Computed properties of Sc4CSeS2 (Cmme)

Sc4CSeS2 was built from Sc4CS3 (I4/mmm; itself a constructed crystal) by replacing 33.3% of the S by Se in an ordered pattern, then rearranging the Se and S atoms into a pattern of space group Cmme.

Our DFT code relaxed the cell in r2SCAN, with our DFT code's soft PAW datasets, plane waves to 500 eV, Gaussian smearing of 0.1 eV. That geometry also served for the hybrid HSE06 (our DFT code). A copy was also relaxed with PBEsol (our DFT code).

Computing times, on virtual CPUs of a shared AMD EPYC server
Method | k-points | One run
r2SCAN (our DFT code) | 6×6×5 | 2.5 min on 1 CPU
r2SCAN (VASP) | 6×6×5 | not given
PBEsol (our DFT code) | 6×6×5 | 98 s on 1 CPU
v2-sregTM (VASP) | 6×6×5 | not given
r2SCAN+D3(BJ)-ATM (our DFT code) | 6×6×5 | 94 s on 1 CPU
HSE06 (our DFT code) | 6×6×5 | 3.4 min on 8 CPUs
One run is the wall time to compute the 16-atom cell from scratch, at fixed geometry with those k-points, plus any analysis of its bands, orbitals and charges, which differs between methods.

The formation energy's elemental references include diamond-cubic C and the S8 molecule. HSE06 tends to make a metal's bands too wide and its moments too large, so a GGA is often nearer to measurement. The density of states is a broadened average over interpolated bands, and can be 20% or more from the value at the Fermi level itself. The k-mesh alone can make changes of about 3% in the density of states, so its trend here is hardly resolved.

The crystal is orthorhombic (Cmme). Its primitive cell in fractional coordinates:
a, b, c = 6.376, 6.376, 7.29 Å; α, β, γ = 90°, 90°, 69.6°
C 0 0 0.9951
C 0.5 0.5 0.5049
S 0.5 0.5 0.0007
S 0 0 0.4993
S 0 0.5 0.75
S 0.5 0 0.75
Se 0.5 0 0.25
Se 0 0.5 0.25
Sc 0.25 0.75 0.25
Sc 0.75 0.25 0.75
Sc 0.75 0.25 0.25
Sc 0.25 0.75 0.75
Sc 0.2116 0.2116 0.9883
Sc 0.7116 0.7116 0.5117
Sc 0.7884 0.7884 0.9883
Sc 0.2884 0.2884 0.5117

Property | Method and value
Formation energy (eV/atom) | r2SCAN gives −1.729, PBEsol gives −1.570
Volume per atom (Å³) | r2SCAN gives 17.36, PBEsol gives 16.74
Bulk modulus (GPa) | PBEsol gives 107
Density of states within 0.4 eV of E_F (states/eV per atom) | r2SCAN gives 0.36, HSE06 gives 0.30, PBEsol gives 0.35

It has no band gap in r2SCAN, and the states at the Fermi level are mainly Sc d. It has none in HSE06 either.

At 0 K, PBEsol finds it unstable, with imaginary vibration at the zone centre (down to 45i cm⁻¹). In r2SCAN another ordering, of space group Fmmm, lies 13 meV/atom lower.